Relaxed structures: Fm-3m ThN(111) on C2/m Lu2Si2O7(110)

9 cells of ThN(111) on 4 of Lu2Si2O7(110), with [2-31] along [001]; the film is strained by +3.0% and −4.0% in the plane and +0.5% along its normal. The learned potential PET-MAD placed the film on the substrate, for up to three pairs of terminations. DFT then relaxed up to 6 Å on each side of the interface, with the rest of the substrate held and the rest of the film rigid, and the same atoms of each slab alone.

The interface (32 Lu, 36 N, 112 O, 32 Si and 36 Th atoms), relaxed in r2SCAN+rVV10:
248
Lattice="9.3987 0 0 -1.4087 10.9192 0 0 0 46.08" pbc="T T F"
O 4.308 2.679 6.916
O 9.007 2.679 6.916
O 3.603 8.139 6.916
O 8.303 8.139 6.916
O 2.757 0.365 7.171
O 7.456 0.365 7.171
O 2.053 5.825 7.171
O 6.752 5.825 7.171
Lu 1.102 3.997 7.573
Lu 5.802 3.997 7.573
Lu 0.398 9.456 7.573
Lu 5.097 9.456 7.573
Si 3.464 1.651 7.83
Si 8.164 1.651 7.83
Si 2.76 7.111 7.83
Si 7.459 7.111 7.83
O 2.347 2.632 8.591
O 7.046 2.632 8.591
O 1.642 8.091 8.591
O 6.342 8.091 8.591
O 4.422 1.124 9.081
O 9.121 1.124 9.081
O 3.717 6.584 9.081
O 8.417 6.584 9.081
O 0.413 4.348 9.522
O 5.112 4.348 9.522
O -0.292 9.807 9.522
O 4.408 9.807 9.522
Si 0.24 0.084 10.214
Si 4.94 0.084 10.214
Si -0.464 5.544 10.214
Si 4.235 5.544 10.214
Lu 1.858 2.991 10.682
Lu 6.557 2.991 10.682
Lu 1.154 8.451 10.682
Lu 5.853 8.451 10.682
O 2.993 4.867 11.007
O 7.692 4.867 11.007
O 2.288 10.327 11.007
O 6.988 10.327 11.007
O 1.148 0.999 11.21
O 5.847 0.999 11.21
O 0.444 6.459 11.21
O 5.143 6.459 11.21
O 3.281 2.264 12.292
O 7.98 2.264 12.292
O 0.716 3.923 12.311
O 5.416 3.923 12.311
O 2.577 7.723 12.292
O 7.276 7.723 12.292
O 0.012 9.383 12.311
O 4.712 9.383 12.311
Lu 2.586 0.255 12.728
Lu 7.286 0.255 12.728
Lu 1.882 5.715 12.728
Lu 6.581 5.715 12.728
Si 4.208 3.274 13.177
Si 8.908 3.274 13.177
Si 3.504 8.733 13.177
Si 8.203 8.733 13.177
O 3.281 4.406 13.899
O 7.98 4.406 13.899
O 2.577 9.866 13.899
O 7.276 9.866 13.899
O 0.237 2.402 14.338
O 4.936 2.402 14.338
O -0.468 7.862 14.338
O 4.232 7.862 14.338
O 1.892 0.399 14.778
O 6.591 0.399 14.778
O 1.187 5.858 14.778
O 5.887 5.858 14.778
Si 0.964 1.531 15.5
Si 5.664 1.531 15.5
Si 0.26 6.991 15.5
Si 4.959 6.991 15.5
Lu 2.586 4.549 15.949
Lu 7.286 4.549 15.949
Lu 1.882 10.009 15.949
Lu 6.581 10.009 15.949
O 4.456 0.881 16.366
O 9.156 0.881 16.366
O 1.892 2.541 16.385
O 6.591 2.541 16.385
O 3.752 6.341 16.366
O 8.451 6.341 16.366
O 1.187 8.001 16.385
O 5.887 8.001 16.385
O 3.985 3.792 17.533
O 8.685 3.792 17.533
O 3.281 9.252 17.533
O 7.98 9.252 17.533
O 1.421 5.452 17.552
O 6.12 5.452 17.552
O 0.716 10.912 17.552
O 5.416 10.912 17.552
Lu 3.291 1.784 17.969
Lu 7.99 1.784 17.969
Lu 2.586 7.243 17.969
Lu 7.286 7.243 17.969
Si 0.213 4.802 18.418
Si 4.913 4.802 18.418
Si -0.491 10.262 18.418
Si 4.208 10.262 18.418
O -0.01 0.475 19.14
O 4.69 0.475 19.14
O -0.714 5.935 19.14
O 3.985 5.935 19.14
O 0.941 3.931 19.58
O 5.64 3.931 19.58
O 0.237 9.391 19.58
O 4.936 9.391 19.58
O 2.596 1.927 20.02
O 7.295 1.927 20.02
O 1.892 7.387 20.02
O 6.591 7.387 20.02
Si 1.669 3.06 20.741
Si 6.368 3.06 20.741
Si 0.964 8.519 20.741
Si 5.664 8.519 20.741
Lu 3.995 0.618 21.19
Lu 8.694 0.618 21.19
Lu 3.291 6.078 21.19
Lu 7.99 6.078 21.19
O 0.461 2.41 21.608
O 5.16 2.41 21.608
O 2.596 4.07 21.627
O 7.295 4.07 21.627
O -0.243 7.87 21.608
O 4.456 7.87 21.608
O 1.892 9.529 21.627
O 6.591 9.529 21.627
O -0.02 5.335 22.635
O 4.717 5.32 22.737
O -0.694 10.773 22.741
O 4.004 10.784 22.729
O 2.848 1.499 22.843
O 6.824 7.017 22.765
O 7.586 1.475 22.883
O 2.195 6.881 22.922
Lu 4.01 3.316 23.191
Lu 3.308 8.786 23.199
Lu 8.009 8.768 23.186
Lu 8.717 3.346 23.253
Si 0.902 6.213 23.644
Si 5.639 6.329 23.63
Si 6.339 0.812 23.684
Si 1.602 0.863 23.665
O 0.659 1.98 24.381
O 5.45 2.003 24.36
O 0.076 7.424 24.365
O 4.692 7.441 24.364
O 1.301 5.01 24.692
O 6.433 5.439 24.722
O 5.512 10.733 24.849
O 0.813 10.876 24.872
O 3.379 3.53 25.256
O 7.362 8.897 25.252
O 2.792 9.215 25.279
O 8.11 3.594 25.367
Si 2.192 4.429 25.946
Si 7.205 4.807 26.01
Si 6.297 9.888 26.018
Si 1.799 10.296 26.024
Lu 3.805 7.588 26.322
Lu -0.151 2.011 26.408
Lu 4.881 2.445 26.381
Lu -0.508 7.865 26.376
O 2.811 5.741 26.676
O 8.082 5.916 26.822
O 8.604 0.007 26.89
O 3.955 0.54 26.891
O 5.993 4.199 26.9
O 1.321 3.54 27.001
O 5.248 9.079 26.963
O 0.859 9.412 27.014
Th 2.422 5.502 29.134
Th 8.017 10.307 29.222
Th 6.138 0.55 29.255
Th 2.774 1.843 29.268
Th 5.617 4.226 29.265
Th 1.763 9.015 29.309
Th 8.314 6.523 29.373
Th 5.228 7.953 29.402
Th 8.983 3.097 29.537
N 4.115 0.331 30.596
N 0.79 1.425 30.747
N 6.846 2.558 30.674
N 3.617 3.886 30.705
N 0.411 5.195 30.741
N 3.075 7.47 30.706
N 6.024 10.094 30.748
N 6.359 6.303 30.849
N -0.166 8.715 30.752
Th 4.847 2.224 32.224
Th 1.579 3.468 32.242
Th 4.359 5.875 32.221
Th 1.081 7.08 32.222
Th 7.204 8.332 32.221
Th 3.897 9.529 32.197
Th 0.64 10.749 32.215
Th 8.159 1.028 32.256
Th 7.654 4.643 32.265
N 6.11 0.599 33.772
N 2.812 1.837 33.793
N 8.94 3.064 33.828
N 5.628 4.263 33.781
N 2.331 5.475 33.781
N 8.427 6.681 33.775
N 5.147 7.905 33.784
N 1.878 9.106 33.786
N 7.995 10.303 33.787
Th 4.064 0.199 35.246
Th 0.774 1.413 35.246
Th 6.883 2.626 35.246
Th 3.594 3.839 35.246
Th 0.304 5.052 35.246
Th 6.414 6.266 35.246
Th 3.124 7.479 35.246
Th -0.165 8.692 35.246
Th 5.944 9.905 35.246
N 8.13 0.954 36.497
N 4.841 2.168 36.497
N 1.551 3.381 36.497
N 7.661 4.594 36.497
N 4.371 5.808 36.497
N 1.082 7.021 36.497
N 7.191 8.234 36.497
N 3.901 9.447 36.497
N 0.612 10.661 36.497
Th 6.131 0.768 38.389
Th 2.841 1.981 38.389
Th 8.95 3.194 38.389
Th 5.661 4.408 38.389
Th 2.372 5.621 38.389
Th 8.481 6.834 38.389
Th 5.191 8.047 38.389
Th 1.902 9.261 38.389
Th 8.011 10.474 38.389
N 4.084 0.284 39.164
N 0.795 1.497 39.164
N 6.904 2.711 39.164
N 3.615 3.924 39.164
N 0.325 5.137 39.164
N 6.434 6.35 39.164
N 3.145 7.564 39.164
N -0.145 8.777 39.164
N 5.965 9.99 39.164

The strained slab of Fm-3m ThN(111) alone (36 N and 36 Th atoms), relaxed in r2SCAN+rVV10:
72
Lattice="9.3987 0 0 -1.4087 10.9192 0 0 0 23.04" pbc="T T F"
Th 6.004 0.462 6.593
Th 2.715 1.675 6.593
Th 8.824 2.889 6.593
Th 5.535 4.102 6.593
Th 2.245 5.315 6.593
Th 8.355 6.529 6.593
Th 5.065 7.742 6.593
Th 1.776 8.955 6.593
Th 7.885 10.168 6.592
N 3.999 0.159 7.977
N 0.71 1.372 7.977
N 6.819 2.585 7.977
N 3.529 3.798 7.977
N 0.24 5.011 7.977
N 6.349 6.225 7.977
N 3.06 7.438 7.977
N -0.23 8.651 7.977
N 5.88 9.864 7.977
Th 8.064 0.925 9.467
Th 4.775 2.138 9.467
Th 1.485 3.351 9.467
Th 7.594 4.564 9.467
Th 4.305 5.778 9.467
Th 1.016 6.991 9.467
Th 7.125 8.204 9.467
Th 3.835 9.418 9.467
Th 0.546 10.631 9.467
N 6.027 0.518 11.022
N 2.737 1.732 11.022
N 8.846 2.945 11.022
N 5.557 4.158 11.022
N 2.268 5.371 11.022
N 8.377 6.585 11.022
N 5.087 7.798 11.022
N 1.798 9.011 11.022
N 7.907 10.224 11.022
Th 3.991 0.101 12.485
Th 0.701 1.314 12.485
Th 6.811 2.527 12.485
Th 3.521 3.741 12.485
Th 0.232 4.954 12.485
Th 6.341 6.167 12.485
Th 3.051 7.38 12.485
Th -0.238 8.594 12.485
Th 5.871 9.807 12.485
N 8.057 0.856 13.736
N 4.768 2.069 13.736
N 1.478 3.283 13.736
N 7.588 4.496 13.736
N 4.298 5.709 13.736
N 1.009 6.922 13.736
N 7.118 8.136 13.736
N 3.829 9.349 13.736
N 0.539 10.562 13.736
Th 6.058 0.67 15.628
Th 2.768 1.883 15.628
Th 8.878 3.096 15.628
Th 5.588 4.309 15.628
Th 2.299 5.523 15.628
Th 8.408 6.736 15.628
Th 5.119 7.949 15.628
Th 1.829 9.162 15.628
Th 7.939 10.376 15.628
N 4.011 0.186 16.403
N 0.722 1.399 16.403
N 6.831 2.612 16.403
N 3.542 3.826 16.403
N 0.252 5.039 16.403
N 6.361 6.252 16.403
N 3.072 7.465 16.403
N -0.217 8.679 16.403
N 5.892 9.892 16.403

The interface (32 Lu, 36 N, 112 O, 32 Si and 36 Th atoms), relaxed in r2SCAN+rVV10:
248
Lattice="9.3987 0 0 -1.4087 10.9192 0 0 0 46.08" pbc="T T F"
O 4.308 2.679 7.084
O 9.007 2.679 7.084
O 3.603 8.139 7.084
O 8.303 8.139 7.084
O 2.757 0.365 7.339
O 7.456 0.365 7.339
O 2.053 5.825 7.339
O 6.752 5.825 7.339
Lu 1.102 3.997 7.741
Lu 5.802 3.997 7.741
Lu 0.398 9.456 7.741
Lu 5.097 9.456 7.741
Si 3.464 1.651 7.998
Si 8.164 1.651 7.998
Si 2.76 7.111 7.998
Si 7.459 7.111 7.998
O 2.347 2.632 8.759
O 7.046 2.632 8.759
O 1.642 8.091 8.759
O 6.342 8.091 8.759
O 4.422 1.124 9.249
O 9.121 1.124 9.249
O 3.717 6.584 9.249
O 8.417 6.584 9.249
O 0.413 4.348 9.69
O 5.112 4.348 9.69
O -0.292 9.807 9.69
O 4.408 9.807 9.69
Si 0.24 0.084 10.382
Si 4.94 0.084 10.382
Si -0.464 5.544 10.382
Si 4.235 5.544 10.382
Lu 1.858 2.991 10.85
Lu 6.557 2.991 10.85
Lu 1.154 8.451 10.85
Lu 5.853 8.451 10.85
O 2.993 4.867 11.175
O 7.692 4.867 11.175
O 2.288 10.327 11.175
O 6.988 10.327 11.175
O 1.148 0.999 11.378
O 5.847 0.999 11.378
O 0.444 6.459 11.378
O 5.143 6.459 11.378
O 3.281 2.264 12.46
O 7.98 2.264 12.46
O 0.716 3.923 12.479
O 5.416 3.923 12.479
O 2.577 7.723 12.46
O 7.276 7.723 12.46
O 0.012 9.383 12.479
O 4.712 9.383 12.479
Lu 2.586 0.255 12.896
Lu 7.286 0.255 12.896
Lu 1.882 5.715 12.896
Lu 6.581 5.715 12.896
Si 4.208 3.274 13.345
Si 8.908 3.274 13.345
Si 3.504 8.733 13.345
Si 8.203 8.733 13.345
O 3.281 4.406 14.067
O 7.98 4.406 14.067
O 2.577 9.866 14.067
O 7.276 9.866 14.067
O 0.237 2.402 14.506
O 4.936 2.402 14.506
O -0.468 7.862 14.506
O 4.232 7.862 14.506
O 1.892 0.399 14.947
O 6.591 0.399 14.947
O 1.187 5.858 14.947
O 5.887 5.858 14.947
Si 0.964 1.531 15.668
Si 5.664 1.531 15.668
Si 0.26 6.991 15.668
Si 4.959 6.991 15.668
Lu 2.586 4.549 16.117
Lu 7.286 4.549 16.117
Lu 1.882 10.009 16.117
Lu 6.581 10.009 16.117
O 4.456 0.881 16.534
O 9.156 0.881 16.534
O 3.752 6.341 16.534
O 8.451 6.341 16.534
O 1.892 2.541 16.553
O 6.591 2.541 16.553
O 1.187 8.001 16.553
O 5.887 8.001 16.553
O 3.985 3.792 17.701
O 8.685 3.792 17.701
O 1.421 5.452 17.72
O 6.12 5.452 17.72
O 3.281 9.252 17.701
O 7.98 9.252 17.701
O 0.716 10.912 17.72
O 5.416 10.912 17.72
Lu 3.291 1.784 18.137
Lu 7.99 1.784 18.137
Lu 2.586 7.243 18.137
Lu 7.286 7.243 18.137
Si 0.213 4.802 18.586
Si 4.913 4.802 18.586
Si -0.491 10.262 18.586
Si 4.208 10.262 18.586
O -0.01 0.475 19.308
O 4.69 0.475 19.308
O -0.714 5.935 19.308
O 3.985 5.935 19.308
O 0.941 3.931 19.748
O 5.64 3.931 19.748
O 0.237 9.391 19.748
O 4.936 9.391 19.748
O 2.596 1.927 20.188
O 7.295 1.927 20.188
O 1.892 7.387 20.188
O 6.591 7.387 20.188
Si 1.669 3.06 20.91
Si 6.368 3.06 20.91
Si 0.964 8.519 20.91
Si 5.664 8.519 20.91
Lu 3.995 0.618 21.358
Lu 8.694 0.618 21.358
Lu 3.291 6.078 21.358
Lu 7.99 6.078 21.358
O 0.461 2.41 21.776
O 5.16 2.41 21.776
O 2.596 4.07 21.795
O 7.295 4.07 21.795
O -0.243 7.87 21.776
O 4.456 7.87 21.776
O 1.892 9.529 21.795
O 6.591 9.529 21.795
O 4.667 5.348 22.713
O -0.007 5.339 22.918
O -0.63 10.826 22.861
O 3.975 10.775 22.88
O 6.89 6.931 23.028
O 2.112 7.011 23.016
O 7.57 1.418 23.131
O 2.909 1.518 23.073
Lu 8.751 3.306 23.331
Lu 8.059 8.811 23.309
Lu 3.311 8.765 23.391
Lu 4.067 3.341 23.453
Si 5.585 6.253 23.69
Si 1.666 0.838 23.881
Si 6.289 0.756 23.891
Si 0.903 6.316 23.874
O 4.817 7.414 24.523
O 0.785 2.017 24.596
O 5.999 4.912 24.572
O -0.054 7.416 24.629
O 5.405 1.891 24.666
O 1.677 5.305 24.892
O 5.314 10.538 25.023
O 0.907 10.758 25.02
O 7.769 9.569 25.241
O 8.214 3.722 25.356
O 2.726 8.915 25.512
O 3.476 3.554 25.615
Si 6.92 4.563 25.834
Si 6.576 10.317 26.056
Si 2.558 4.812 26.183
Si 1.62 9.909 26.217
O 7.376 5.945 26.547
Lu 0.067 2.578 26.6
Lu 4.27 7.883 26.569
Lu 8.298 7.921 26.564
O 8.361 0.794 26.728
Lu 4.714 2.117 26.71
O 3.464 5.996 26.799
O 6.133 3.737 26.96
O 6.222 9.02 27.023
O 3.896 0.057 27.112
O 1.447 4.163 27.175
O 0.61 9.063 27.175
N 8.608 3.315 28.649
N 5.574 1.548 28.775
Th 7.118 5.132 28.819
N 7.857 7.334 28.77
N 4.218 8.481 28.763
N 2.498 2.242 28.935
N 1.704 6.17 29.257
N 7.404 10.717 29.316
N 5.03 4.952 29.392
Th 3.254 10.441 29.359
Th 1.133 4.091 29.585
Th 6.396 8.851 29.703
Th 7.587 1.613 29.809
Th 1.416 0.554 29.942
Th 0.357 7.731 29.94
Th 3.732 6.618 30.019
Th 4.315 2.95 30.142
N 1.348 9.714 30.216
N 5.196 10.409 31.44
N 0.127 1.907 31.631
N -0.324 5.568 31.591
N 3.487 1.026 31.696
N 6.313 2.949 31.676
N 2.946 4.36 31.704
N 5.685 6.917 31.802
N -0.935 9.111 31.833
N 2.494 7.821 31.952
Th 1.255 9.692 32.783
Th 8.27 3.599 32.922
Th 5.485 1.132 33.032
Th 5.009 4.836 33.044
Th 1.661 5.966 33.039
Th 7.77 7.175 32.976
Th 4.5 8.498 33.041
Th 7.297 10.847 32.993
Th 2.152 2.394 33.084
N 1.371 0.356 34.502
N 7.481 1.57 34.502
N 4.191 2.783 34.502
N 0.902 3.996 34.502
N 7.011 5.209 34.502
N 3.722 6.423 34.502
N 0.432 7.636 34.502
N 6.542 8.849 34.502
N 3.252 10.062 34.502
Th 3.413 0.787 35.995
Th 0.124 2.001 35.995
Th 6.233 3.214 35.995
Th 2.944 4.427 35.995
Th -0.346 5.64 35.995
Th 5.764 6.854 35.995
Th 2.474 8.067 35.995
Th -0.815 9.28 35.995
Th 5.294 10.493 35.995
N 8.738 0.001 37.478
N 5.449 1.214 37.478
N 2.159 2.427 37.478
N 8.268 3.641 37.478
N 4.979 4.854 37.478
N 1.689 6.067 37.478
N 7.799 7.28 37.478
N 4.509 8.494 37.478
N 1.22 9.707 37.478
Th 1.361 0.353 38.858
Th 7.47 1.566 38.858
Th 4.181 2.78 38.858
Th 0.891 3.993 38.858
Th 7.001 5.206 38.858
Th 3.711 6.419 38.858
Th 0.422 7.633 38.858
Th 6.531 8.846 38.858
Th 3.242 10.059 38.858

The strained slab of Fm-3m ThN(111) alone (36 N and 36 Th atoms), relaxed in r2SCAN+rVV10:
72
Lattice="9.3987 0 0 -1.4087 10.9192 0 0 0 23.04" pbc="T T F"
N 5.436 1.182 6.614
N 2.147 2.396 6.614
N 8.256 3.609 6.614
N 4.966 4.822 6.614
N 1.677 6.036 6.614
N 7.786 7.249 6.614
N 4.497 8.462 6.614
N 1.207 9.675 6.614
N 7.317 10.888 6.614
Th 1.372 0.455 7.336
Th 7.481 1.668 7.337
Th 4.192 2.882 7.336
Th 0.902 4.095 7.337
Th 7.012 5.308 7.336
Th 3.722 6.521 7.337
Th 0.433 7.735 7.336
Th 6.542 8.948 7.337
Th 3.253 10.161 7.337
N 3.363 0.655 9.254
N 0.073 1.868 9.254
N 6.182 3.081 9.254
N 2.893 4.295 9.254
N -0.397 5.508 9.254
N 5.713 6.721 9.254
N 2.423 7.934 9.254
N -0.866 9.148 9.254
N 5.243 10.361 9.254
Th 5.409 1.129 10.547
Th 2.12 2.342 10.547
Th 8.229 3.556 10.547
Th 4.939 4.769 10.547
Th 1.65 5.982 10.547
Th 7.759 7.195 10.547
Th 4.47 8.409 10.547
Th 1.181 9.622 10.547
Th 7.29 10.835 10.547
N 1.334 0.324 12.044
N 7.443 1.537 12.044
N 4.154 2.751 12.044
N 0.865 3.964 12.044
N 6.974 5.177 12.044
N 3.684 6.39 12.044
N 0.395 7.604 12.044
N 6.504 8.817 12.044
N 3.215 10.03 12.044
Th 3.376 0.755 13.537
Th 0.086 1.968 13.537
Th 6.196 3.182 13.537
Th 2.906 4.395 13.537
Th -0.383 5.608 13.537
Th 5.726 6.821 13.537
Th 2.437 8.035 13.537
Th -0.853 9.248 13.537
Th 5.257 10.461 13.537
N 5.411 1.182 15.02
N 2.122 2.395 15.02
N 8.231 3.608 15.02
N 4.941 4.822 15.02
N 1.652 6.035 15.02
N 7.761 7.248 15.02
N 4.472 8.461 15.02
N 1.182 9.675 15.02
N 7.292 10.888 15.02
Th 1.323 0.321 16.4
Th 7.433 1.534 16.4
Th 4.143 2.748 16.4
Th 0.854 3.961 16.4
Th 6.963 5.174 16.4
Th 3.674 6.387 16.4
Th 0.384 7.6 16.4
Th 6.494 8.814 16.4
Th 3.204 10.027 16.4
